Relaxed structures: P63/mmc Ti3AlC2(0001) on Im-3m W(110)

8 cells of Ti3AlC2(0001) on 9 of W(110), with [1-100] along [1-13]; the film is strained by +0.7% and −3.2% in the plane and +0.8% along its normal. The learned potential PET-MAD placed the film on the substrate, for up to three pairs of terminations. DFT then relaxed up to 6 Å on each side of the interface, with the rest of the substrate held and the rest of the film rigid, and the same atoms of each slab alone.

The interface (16 Al, 32 C, 48 Ti and 54 W atoms), relaxed in r2SCAN+rVV10:
150
Lattice="0.9119 5.1584 0 -11.8545 2.5792 0 0 0 43.2" pbc="T T F"
W -4.558 1.292 6.656
W -1.823 1.292 6.656
W -10.942 3.872 6.656
W -8.206 3.872 6.656
W -5.47 3.872 6.656
W -2.735 3.871 6.656
W 0.001 3.872 6.656
W -9.118 6.451 6.656
W -6.382 6.451 6.656
W 0.001 0.001 8.807
W -9.118 2.58 8.807
W -6.382 2.58 8.807
W -3.646 2.58 8.807
W -0.911 2.58 8.807
W -10.029 5.16 8.807
W -7.294 5.16 8.807
W -4.558 5.16 8.807
W -1.822 5.16 8.807
W -4.559 1.29 11.035
W -1.824 1.29 11.035
W -10.943 3.869 11.035
W -8.207 3.869 11.035
W -5.471 3.869 11.035
W -2.736 3.869 11.035
W 0 3.869 11.035
W -9.119 6.448 11.035
W -6.383 6.448 11.035
W -0.001 0.001 13.268
W -9.117 2.581 13.269
W -6.385 2.582 13.271
W -3.649 2.577 13.269
W -0.914 2.579 13.269
W -10.029 5.159 13.268
W -7.295 5.161 13.27
W -4.561 5.159 13.27
W -1.826 5.156 13.269
W -4.564 1.289 15.51
W -1.827 1.279 15.503
W -10.942 3.869 15.494
W -8.208 3.881 15.508
W -5.472 3.873 15.51
W -2.742 3.863 15.507
W -0.001 3.859 15.495
W -9.119 6.458 15.501
W -6.383 6.457 15.509
W -0.016 0.012 17.722
W -3.665 2.53 17.731
W -9.084 2.631 17.733
W -6.363 2.602 17.737
W -0.946 2.55 17.711
W -4.559 5.143 17.738
W -1.856 5.103 17.718
W -10.02 5.196 17.735
W -7.259 5.206 17.733
Ti -1.604 0.586 20.129
Ti -4.581 1.19 20.113
Ti -7.531 1.73 20.113
Ti -10.479 2.407 20.134
Ti 0.35 2.791 20.138
Ti -2.644 3.489 20.118
Ti -5.601 4.034 20.112
Ti -8.547 4.621 20.12
C 0.626 4.51 21.25
C -1.311 2.276 21.253
C -4.274 2.894 21.263
C -7.236 3.481 21.263
C -10.201 4.15 21.257
C -2.337 5.174 21.258
C -5.299 5.763 21.265
C -8.264 6.381 21.26
Ti 0.018 1.053 22.531
Ti -2.945 1.717 22.526
Ti -5.908 2.333 22.528
Ti -8.872 2.961 22.529
Ti -1.007 3.971 22.527
Ti -3.97 4.607 22.527
Ti -6.935 5.222 22.529
Ti -9.897 5.87 22.53
C -1.614 0.52 23.84
C -4.578 1.16 23.842
C -7.543 1.794 23.841
C -10.507 2.442 23.841
C 0.323 2.772 23.841
C -2.64 3.421 23.841
C -5.605 4.056 23.843
C -8.569 4.694 23.84
Ti -1.321 2.231 24.927
Ti -4.285 2.876 24.927
Ti -7.249 3.52 24.927
Ti -10.212 4.165 24.927
Ti 0.616 4.488 24.927
Ti -2.347 5.132 24.927
Ti -5.311 5.777 24.927
Ti -8.274 6.422 24.927
Al 0.001 1.052 27.219
Al -2.962 1.696 27.219
Al -5.926 2.341 27.219
Al -8.89 2.986 27.219
Al -1.025 3.953 27.219
Al -3.988 4.598 27.219
Al -6.952 5.243 27.219
Al -9.916 5.888 27.219
Ti -1.322 2.231 29.511
Ti -4.286 2.876 29.511
Ti -7.249 3.52 29.511
Ti -10.213 4.165 29.511
Ti 0.616 4.488 29.511
Ti -2.348 5.132 29.511
Ti -5.311 5.777 29.511
Ti -8.275 6.422 29.511
C -1.618 0.509 30.606
C -4.581 1.154 30.606
C -7.545 1.799 30.606
C -10.509 2.443 30.606
C 0.32 2.766 30.606
C -2.644 3.411 30.606
C -5.607 4.055 30.606
C -8.571 4.7 30.606
Ti 0.018 1.046 31.903
Ti -2.946 1.69 31.903
Ti -5.909 2.335 31.903
Ti -8.873 2.98 31.903
Ti -1.008 3.947 31.903
Ti -3.972 4.592 31.903
Ti -6.935 5.237 31.903
Ti -9.899 5.882 31.903
C -1.31 2.227 33.191
C -4.273 2.872 33.191
C -7.237 3.517 33.191
C -10.201 4.161 33.191
C 0.628 4.484 33.191
C -2.336 5.128 33.191
C -5.299 5.773 33.191
C -8.263 6.418 33.191
Ti -1.606 0.506 34.293
Ti -4.57 1.151 34.293
Ti -7.533 1.796 34.293
Ti -10.497 2.441 34.293
Ti 0.331 2.763 34.293
Ti -2.632 3.408 34.293
Ti -5.596 4.053 34.293
Ti -8.559 4.698 34.293
Al 0.06 1.037 36.543
Al -2.904 1.682 36.543
Al -5.867 2.326 36.543
Al -8.831 2.971 36.543
Al -0.966 3.938 36.543
Al -3.929 4.583 36.543
Al -6.893 5.228 36.543
Al -9.857 5.873 36.543

The strained slab of P63/mmc Ti3AlC2(0001) alone (16 Al, 32 C and 48 Ti atoms), relaxed in r2SCAN+rVV10:
96
Lattice="0.9119 5.1584 0 -11.8545 2.5792 0 0 0 30.24" pbc="T T F"
Ti -1.61 0.51 6.956
Ti -4.573 1.155 6.956
Ti -7.537 1.799 6.956
Ti -10.5 2.444 6.956
Ti 0.328 2.767 6.956
Ti -2.635 3.411 6.956
Ti -5.599 4.056 6.956
Ti -8.563 4.701 6.956
C -1.317 2.23 8.001
C -4.281 2.875 8.001
C -7.245 3.52 8.001
C -10.208 4.165 8.001
C 0.62 4.487 8.001
C -2.343 5.132 8.001
C -5.307 5.777 8.001
C -8.271 6.421 8.001
Ti 0.012 1.048 9.328
Ti -2.951 1.693 9.328
Ti -5.915 2.337 9.328
Ti -8.879 2.982 9.328
Ti -1.014 3.95 9.328
Ti -3.977 4.594 9.328
Ti -6.941 5.239 9.328
Ti -9.905 5.884 9.328
C -1.623 0.511 10.615
C -4.587 1.156 10.615
C -7.55 1.8 10.615
C -10.514 2.445 10.615
C 0.315 2.768 10.615
C -2.649 3.413 10.615
C -5.613 4.057 10.615
C -8.576 4.702 10.615
Ti -1.33 2.23 11.7
Ti -4.293 2.875 11.7
Ti -7.257 3.52 11.7
Ti -10.221 4.165 11.7
Ti 0.608 4.487 11.7
Ti -2.356 5.132 11.7
Ti -5.319 5.777 11.7
Ti -8.283 6.422 11.7
Al -0.007 1.051 13.992
Al -2.971 1.696 13.992
Al -5.934 2.341 13.992
Al -8.898 2.986 13.992
Al -1.033 3.953 13.992
Al -3.997 4.598 13.992
Al -6.96 5.242 13.992
Al -9.924 5.887 13.992
Ti -1.33 2.23 16.283
Ti -4.294 2.875 16.283
Ti -7.258 3.52 16.283
Ti -10.221 4.165 16.283
Ti 0.607 4.487 16.283
Ti -2.356 5.132 16.283
Ti -5.32 5.777 16.283
Ti -8.283 6.422 16.283
C -1.626 0.508 17.379
C -4.59 1.153 17.379
C -7.553 1.798 17.379
C -10.517 2.443 17.379
C 0.311 2.765 17.379
C -2.652 3.41 17.379
C -5.616 4.055 17.379
C -8.579 4.7 17.379
Ti 0.009 1.045 18.675
Ti -2.954 1.69 18.675
Ti -5.918 2.335 18.675
Ti -8.881 2.98 18.675
Ti -1.016 3.947 18.675
Ti -3.98 4.592 18.675
Ti -6.944 5.236 18.675
Ti -9.907 5.881 18.675
C -1.318 2.226 19.964
C -4.282 2.871 19.964
C -7.245 3.516 19.964
C -10.209 4.161 19.964
C 0.619 4.483 19.964
C -2.344 5.128 19.964
C -5.308 5.773 19.964
C -8.271 6.418 19.964
Ti -1.615 0.506 21.066
Ti -4.578 1.151 21.066
Ti -7.542 1.796 21.066
Ti -10.506 2.44 21.066
Ti 0.323 2.763 21.066
Ti -2.641 3.408 21.066
Ti -5.604 4.052 21.066
Ti -8.568 4.697 21.066
Al 0.052 1.036 23.315
Al -2.912 1.681 23.315
Al -5.876 2.326 23.315
Al -8.839 2.971 23.315
Al -0.974 3.938 23.315
Al -3.938 4.583 23.315
Al -6.901 5.228 23.315
Al -9.865 5.872 23.315

The interface (16 Al, 32 C, 48 Ti and 54 W atoms), relaxed in r2SCAN+rVV10:
150
Lattice="0.9119 5.1584 0 -11.8545 2.5792 0 0 0 43.2" pbc="T T F"
W -4.558 1.292 6.758
W -1.823 1.292 6.758
W -10.942 3.872 6.758
W -8.206 3.872 6.758
W -5.47 3.872 6.758
W -2.735 3.871 6.758
W 0.001 3.872 6.758
W -9.118 6.451 6.758
W -6.382 6.451 6.758
W 0.001 0.001 8.91
W -9.118 2.58 8.91
W -6.382 2.58 8.91
W -3.646 2.58 8.91
W -0.911 2.58 8.91
W -10.029 5.16 8.91
W -7.294 5.16 8.91
W -4.558 5.16 8.91
W -1.822 5.16 8.91
W -4.559 1.29 11.137
W -1.824 1.29 11.137
W -10.943 3.869 11.137
W -8.207 3.869 11.137
W -5.471 3.869 11.137
W -2.736 3.869 11.137
W 0 3.869 11.137
W -9.119 6.448 11.137
W -6.383 6.448 11.137
W -9.113 2.581 13.372
W -6.38 2.582 13.38
W -3.648 2.579 13.377
W -0.913 2.578 13.367
W -10.026 5.158 13.366
W -7.291 5.161 13.378
W -4.558 5.16 13.379
W -1.826 5.158 13.373
W -10.941 7.737 13.363
W -4.55 1.294 15.621
W -1.822 1.276 15.598
W -10.947 3.863 15.583
W -8.205 3.88 15.613
W -5.46 3.881 15.621
W -2.73 3.863 15.612
W -0.002 3.856 15.585
W -9.122 6.453 15.594
W -6.378 6.46 15.624
W -0.909 2.516 17.809
W -9.135 2.59 17.818
W -6.353 2.67 17.84
W -10.055 5.125 17.782
W -1.806 5.12 17.832
W 0.899 5.1 17.791
W -7.288 5.224 17.834
W -3.616 2.583 17.851
W -4.531 5.214 17.856
Al -2.046 1.401 20.027
Al -10.884 3.625 19.985
Al -0.094 3.804 20.001
Al -8.918 5.892 20.023
Al -4.971 1.803 20.073
Al -7.774 2.553 20.107
Al -3.07 4.172 20.053
Al -5.941 4.678 20.107
Ti -0.394 1.928 22.335
Ti -9.267 3.838 22.329
Ti -1.423 4.81 22.341
Ti -10.309 6.767 22.337
Ti -3.362 2.527 22.351
Ti -6.312 3.14 22.379
Ti -4.384 5.408 22.366
Ti -7.334 6.059 22.359
C -0.685 0.197 23.427
C -3.651 0.811 23.446
C -9.573 2.12 23.429
C -1.712 3.085 23.434
C -7.64 4.352 23.446
C -10.595 5.03 23.42
C -4.673 3.698 23.459
C -5.702 6.595 23.461
Ti -2.01 1.359 24.731
Ti -4.974 1.989 24.742
Ti -7.945 2.641 24.736
Ti -10.903 3.301 24.726
Ti -0.073 3.622 24.729
Ti -3.035 4.252 24.736
Ti -6.004 4.891 24.742
Ti -8.968 5.551 24.729
C -0.378 1.892 26.027
C -3.341 2.537 26.027
C -6.305 3.182 26.027
C -9.269 3.827 26.027
C -1.404 4.794 26.027
C -4.367 5.439 26.027
C -7.331 6.083 26.027
C -10.295 6.728 26.027
Ti -0.674 0.172 27.122
Ti -3.638 0.816 27.122
Ti -6.601 1.461 27.122
Ti -9.565 2.106 27.122
Ti -1.7 3.073 27.122
Ti -4.663 3.718 27.122
Ti -7.627 4.363 27.122
Ti -10.591 5.007 27.122
Al -1.996 1.352 29.414
Al -4.96 1.996 29.414
Al -7.923 2.641 29.414
Al -10.887 3.286 29.414
Al -0.059 3.608 29.414
Al -3.022 4.253 29.414
Al -5.986 4.898 29.414
Al -8.949 5.543 29.414
Ti -0.673 0.173 31.706
Ti -3.637 0.818 31.706
Ti -6.601 1.462 31.706
Ti -9.564 2.107 31.706
Ti -1.699 3.074 31.706
Ti -4.663 3.719 31.706
Ti -7.626 4.364 31.706
Ti -10.59 5.009 31.706
C -0.377 1.894 32.794
C -3.341 2.539 32.794
C -6.304 3.184 32.794
C -9.268 3.828 32.794
C -1.403 4.796 32.794
C -4.367 5.44 32.794
C -7.33 6.085 32.794
C -10.294 6.73 32.794
Ti -2.016 1.358 34.084
Ti -4.98 2.003 34.084
Ti -7.944 2.648 34.084
Ti -10.907 3.292 34.084
Ti -0.079 3.615 34.084
Ti -3.042 4.26 34.084
Ti -6.006 4.904 34.084
Ti -8.97 5.549 34.084
C -0.69 0.174 35.406
C -3.654 0.819 35.406
C -6.617 1.464 35.406
C -9.581 2.109 35.406
C -1.716 3.076 35.406
C -4.679 3.721 35.406
C -7.643 4.365 35.406
C -10.607 5.01 35.406
Ti -0.397 1.897 36.478
Ti -3.361 2.542 36.478
Ti -6.325 3.187 36.478
Ti -9.288 3.832 36.478
Ti -1.423 4.799 36.478
Ti -4.387 5.444 36.478
Ti -7.35 6.089 36.478
Ti -10.314 6.733 36.478

The strained slab of P63/mmc Ti3AlC2(0001) alone (16 Al, 32 C and 48 Ti atoms), relaxed in r2SCAN+rVV10:
96
Lattice="0.9119 5.1584 0 -11.8545 2.5792 0 0 0 30.24" pbc="T T F"
Al -2.034 1.371 6.926
Al -4.997 2.016 6.926
Al -7.961 2.661 6.926
Al -10.924 3.306 6.926
Al -0.096 3.628 6.926
Al -3.059 4.273 6.926
Al -6.023 4.918 6.926
Al -8.987 5.562 6.926
Ti -0.377 1.899 9.177
Ti -3.34 2.543 9.177
Ti -6.304 3.188 9.177
Ti -9.268 3.833 9.177
Ti -1.403 4.8 9.177
Ti -4.366 5.445 9.177
Ti -7.33 6.09 9.177
Ti -10.293 6.735 9.177
C -0.673 0.176 10.276
C -3.636 0.821 10.276
C -6.6 1.466 10.276
C -9.564 2.111 10.276
C -1.699 3.078 10.276
C -4.662 3.723 10.276
C -7.626 4.367 10.276
C -10.59 5.012 10.276
Ti -2.001 1.36 11.567
Ti -4.965 2.005 11.567
Ti -7.928 2.65 11.567
Ti -10.892 3.295 11.567
Ti -0.063 3.617 11.567
Ti -3.027 4.262 11.567
Ti -5.991 4.907 11.567
Ti -8.954 5.551 11.567
C -0.364 1.896 12.863
C -3.328 2.541 12.863
C -6.291 3.186 12.863
C -9.255 3.83 12.863
C -1.39 4.798 12.863
C -4.353 5.442 12.863
C -7.317 6.087 12.863
C -10.281 6.732 12.863
Ti -0.66 0.175 13.958
Ti -3.624 0.82 13.958
Ti -6.587 1.465 13.958
Ti -9.551 2.11 13.958
Ti -1.686 3.077 13.958
Ti -4.649 3.722 13.958
Ti -7.613 4.367 13.958
Ti -10.577 5.011 13.958
Al -1.982 1.355 16.25
Al -4.946 2 16.25
Al -7.909 2.645 16.25
Al -10.873 3.29 16.25
Al -0.045 3.612 16.25
Al -3.008 4.257 16.25
Al -5.972 4.902 16.25
Al -8.935 5.547 16.25
Ti -0.659 0.177 18.542
Ti -3.623 0.822 18.542
Ti -6.587 1.466 18.542
Ti -9.55 2.111 18.542
Ti -1.685 3.078 18.542
Ti -4.649 3.723 18.542
Ti -7.612 4.368 18.542
Ti -10.576 5.013 18.542
C -0.363 1.898 19.63
C -3.327 2.543 19.63
C -6.29 3.188 19.63
C -9.254 3.832 19.63
C -1.389 4.799 19.63
C -4.353 5.444 19.63
C -7.316 6.089 19.63
C -10.28 6.734 19.63
Ti -2.002 1.362 20.919
Ti -4.966 2.007 20.919
Ti -7.93 2.652 20.919
Ti -10.893 3.296 20.919
Ti -0.065 3.619 20.919
Ti -3.028 4.264 20.919
Ti -5.992 4.908 20.919
Ti -8.955 5.553 20.919
C -0.676 0.178 22.242
C -3.64 0.823 22.242
C -6.603 1.468 22.242
C -9.567 2.112 22.242
C -1.702 3.08 22.242
C -4.665 3.724 22.242
C -7.629 4.369 22.242
C -10.593 5.014 22.242
Ti -0.383 1.901 23.314
Ti -3.347 2.546 23.314
Ti -6.311 3.191 23.314
Ti -9.274 3.836 23.314
Ti -1.409 4.803 23.314
Ti -4.373 5.448 23.314
Ti -7.336 6.093 23.314
Ti -10.3 6.737 23.314
